Monoclinic LiCu2VSe3S from first principles

This crystal was modelled from AgCu2VSe4 (P-42m; itself a constructed crystal) by replacing Ag by Li, then replacing 25% of the Se by S in an ordered pattern.

HSE06: hybrid DFT (our DFT code), gave the structure
r2SCAN: meta-GGA DFT (our DFT code), relaxed for itself
PET-OMat-S: machine-learned potential, relaxed for itself

Computing times, on virtual CPUs of a shared AMD EPYC server
Method | k-points | One run
HSE06 (our DFT code) | 3×3×3 | 98 s on 1 CPU
r2SCAN (our DFT code) | 5×5×4 | 88 s on 1 CPU
mBJ (VASP) | 5×5×4 | not given
DD-r2SCANH (VASP) | 3×3×2 | not given
PET-OMat-S | n/a | under 1 s on 1 CPU
One run is the wall time to compute the 8-atom cell from scratch, at fixed geometry with those k-points, plus any analysis of its bands, orbitals and charges, which differs between methods. One run of DD-r2SCANH (VASP) leaves out the run for its permittivity. Semilocal runs correct the energies, forces and stresses of HSE06 (our DFT code) for a coarse k-mesh, and a single run's time leaves them out.

The formation energy's elemental references include the S8 molecule. The HSE06 k-mesh is coarse, which can put its gap about 0.05 eV off.

The crystal is monoclinic (Cm). Its primitive cell in extended XYZ format, in Å:
8
Lattice="5.5753 0.0566 -0.0704 0.0566 5.5753 -0.0704 -0.0795 -0.0795 6.178" pbc="T T T"
V -0.036 -0.036 3.082
Cu 2.73 0.009 3.025
Cu 0.009 2.73 3.025
S 1.201 1.201 1.808
Se 1.345 4.231 4.367
Se 4.286 4.286 1.57
Se 4.231 1.345 4.367
Li 0.035 0.035 0.025

At 0 K, HSE06 finds no imaginary vibration at the zone centre.

Property | HSE06 | r2SCAN | PET-OMat-S
Band gap (eV) | 1.71 | 0.94 | n/a
Formation energy (eV/atom) | −0.810 | −0.801 | −0.690
Volume per atom (Å³) | 23.99 | 23.16 | 23.42
Bulk modulus (GPa) | n/a | n/a | 22
Shear modulus (GPa) | n/a | n/a | 11
Debye temperature from elasticity (K) | n/a | n/a | 192

In HSE06 the gap is indirect. LDA in our DFT code disagrees on the volume per atom, giving 21.14 Å³. The hybrid DD-r2SCANH in the program VASP disagrees on the band gap, giving 2.17 eV.